Relaxed point defects in FeMn3Ta2N6 (P21)

Each is one defect in a periodic cell, named by the atoms that it adds and removes. Nearby atoms may have rearranged, and its site needn't be the most stable one. Unless it was free, the lattice is the bulk crystal's, which may come from another functional.

One Ta vacancy (Fe8Mn24N48Ta15, net moment 1 μB), relaxed in r2SCAN:
95
Lattice="11.3431 0 -0.0342 -5.6715 -10.9189 0.0171 -16.9856 -21.8378 -9.8235" pbc="T T T"
Ta -16.026 -30.076 -9.803
N -16.132 -28.087 -9.809
N -10.448 -27.415 -9.769
Ta -17.947 -27.283 -9.785
N -17.86 -25.297 -9.817
Ta -10.33 -24.799 -9.834
N -10.488 -22.786 -9.824
N -16.118 -22.507 -9.776
Ta -12.259 -21.882 -9.808
N -13.284 -27.872 -8.265
N -15.125 -25.178 -8.276
N -13.257 -22.479 -8.273
N -7.63 -22.409 -8.32
N -9.407 -19.752 -8.262
N -18.934 -27.921 -8.248
Fe -9.447 -27.252 -8.151
N -9.37 -25.234 -8.201
Fe -9.602 -21.74 -8.212
Mn -13.266 -19.124 -8.162
Mn -7.43 -19.058 -8.218
Fe -15.244 -27.184 -8.121
Mn -13.179 -24.553 -8.119
Mn -7.472 -24.45 -8.133
Fe -15.137 -21.771 -8.121
N -3.714 -19.964 -8.026
Mn -6.671 -21.742 -6.668
Mn -4.634 -19.046 -6.744
Mn -16.011 -24.507 -6.59
Mn -10.329 -24.479 -6.607
Mn -12.344 -21.752 -6.621
Mn -10.342 -19.04 -6.62
N -4.69 -16.963 -6.555
Mn -6.658 -16.334 -6.628
Mn -0.993 -16.317 -6.645
N -4.733 -22.462 -6.517
N -10.391 -22.411 -6.539
N -10.395 -16.964 -6.513
N -12.261 -25.167 -6.415
N -12.272 -19.687 -6.414
N -6.589 -19.677 -6.446
N -0.936 -14.244 -6.437
Ta -3.831 -21.788 -4.951
Ta -9.496 -21.78 -4.936
N -9.361 -19.809 -4.923
N -3.689 -19.806 -4.897
Ta -7.515 -19.081 -4.89
Ta -1.855 -19.07 -4.899
N -7.649 -17.086 -4.896
N -1.986 -17.076 -4.931
Ta -9.484 -16.349 -4.916
Ta -3.816 -16.333 -4.948
N -9.339 -14.362 -4.888
N -3.67 -14.344 -4.905
Ta -7.51 -13.602 -4.885
Ta -1.842 -13.588 -4.892
N -7.663 -11.62 -4.921
N -1.984 -11.608 -4.934
N -10.398 -16.975 -3.365
N -4.733 -16.97 -3.398
N -4.731 -11.508 -3.399
N 0.94 -11.526 -3.406
N -6.592 -14.237 -3.304
N -0.966 -14.225 -3.271
N -0.919 -8.782 -3.326
N 4.7 -8.766 -3.304
Mn -6.671 -16.312 -3.177
Mn -0.983 -16.314 -3.216
Mn -4.663 -13.555 -3.192
Mn 1.011 -13.597 -3.204
Mn -6.668 -10.83 -3.199
Mn -0.995 -10.846 -3.198
Mn 1.004 -8.126 -3.215
Mn -4.671 -8.151 -3.118
N -3.576 -8.799 -1.81
Fe -1.917 -13.575 -1.682
Fe -7.417 -13.508 -1.687
Mn 1.805 -10.94 -1.652
Mn -3.85 -10.78 -1.657
Fe -1.891 -8.164 -1.677
Mn 1.846 -5.466 -1.697
Mn 7.541 -5.467 -1.695
N 2.008 -14.242 -1.569
N 3.759 -11.55 -1.598
N 1.914 -8.817 -1.557
Fe 3.828 -8.186 -1.624
N 3.793 -6.174 -1.611
N -3.756 -14.255 -1.538
N -1.881 -11.617 -1.549
N -1.843 -6.15 -1.522
N 4.579 -8.923 -0.062
N 4.661 -3.4 -0.09
Ta 4.658 -10.831 -0.023
N -0.897 -8.966 -0.041
Ta 4.632 -5.412 -0.017
Ta 0.939 -2.661 -0.005
